Relaxed crystal structures

Li6In3Sn (P21/m), relaxed in r2SCAN:
{"group": "P2_1/m", "cell": {"a": 8.115, "b": 4.772, "c": 10.598, "beta": 110.37}, "sites": [["Li", "2e", 0.01, 0.25, 0.1599], ["Li", "2e", 0.1871, 0.25, 0.9697], ["Li", "2e", 0.396, 0.25, 0.772], ["Li", "2e", 0.4036, 0.25, 0.2633], ["Li", "2e", 0.6043, 0.25, 0.5741], ["Li", "2e", 0.8198, 0.25, 0.3679], ["In", "2e", -0.0019, 0.25, 0.6681], ["In", "2e", 0.2235, 0.25, 0.476], ["In", "2e", 0.6087, 0.25, 0.0735], ["Sn", "2e", 0.7852, 0.25, 0.8612]]}

Li2In5 (P4/mbm), relaxed in r2SCAN:
{"group": "P4/mbm", "cell": {"a": 10.101, "c": 3.134}, "sites": [["Li", "4g", 0.1808, 0.6808, 0], ["In", "2c", 0, 0.5, 0.5], ["In", "8j", 0.0601, 0.2037, 0.5]]}

Li4Sn3 (Immm), relaxed in r2SCAN:
{"group": "Immm", "cell": {"a": 3.067, "b": 4.373, "c": 20.835}, "sites": [["Li", "4i", 0, 0, 0.2902], ["Li", "4i", 0, 0, 0.4284], ["Sn", "2a", 0, 0, 0], ["Sn", "4i", 0, 0, 0.1484]]}

Li7In2 (P-3m1), relaxed in r2SCAN:
{"group": "P-3m1", "cell": {"a": 4.718, "c": 8.599}, "sites": [["Li", "1a", 0, 0, 0], ["Li", "2c", 0, 0, 0.3271], ["Li", "2d", "1/3", "2/3", 0.104], ["Li", "2d", "1/3", "2/3", 0.4286], ["In", "2d", "1/3", "2/3", 0.7683]]}

In8Sn (I4/mmm), relaxed in r2SCAN:
{"group": "I4/mmm", "cell": {"a": 9.531, "c": 5.231}, "sites": [["In", "8h", 0.3337, 0.3337, 0], ["In", "8i", 0.3329, 0, 0], ["Sn", "2a", 0, 0, 0]]}

Li2In5 (C2/m), relaxed in r2SCAN:
{"group": "C2/m", "cell": {"a": 9.892, "b": 4.453, "c": 7.226, "beta": 94.2}, "sites": [["Li", "4i", 0.4233, 0, 0.2733], ["In", "2a", 0, 0, 0], ["In", "4i", 0.7109, 0, 0.1547], ["In", "4i", 0.14, 0, 0.4332]]}
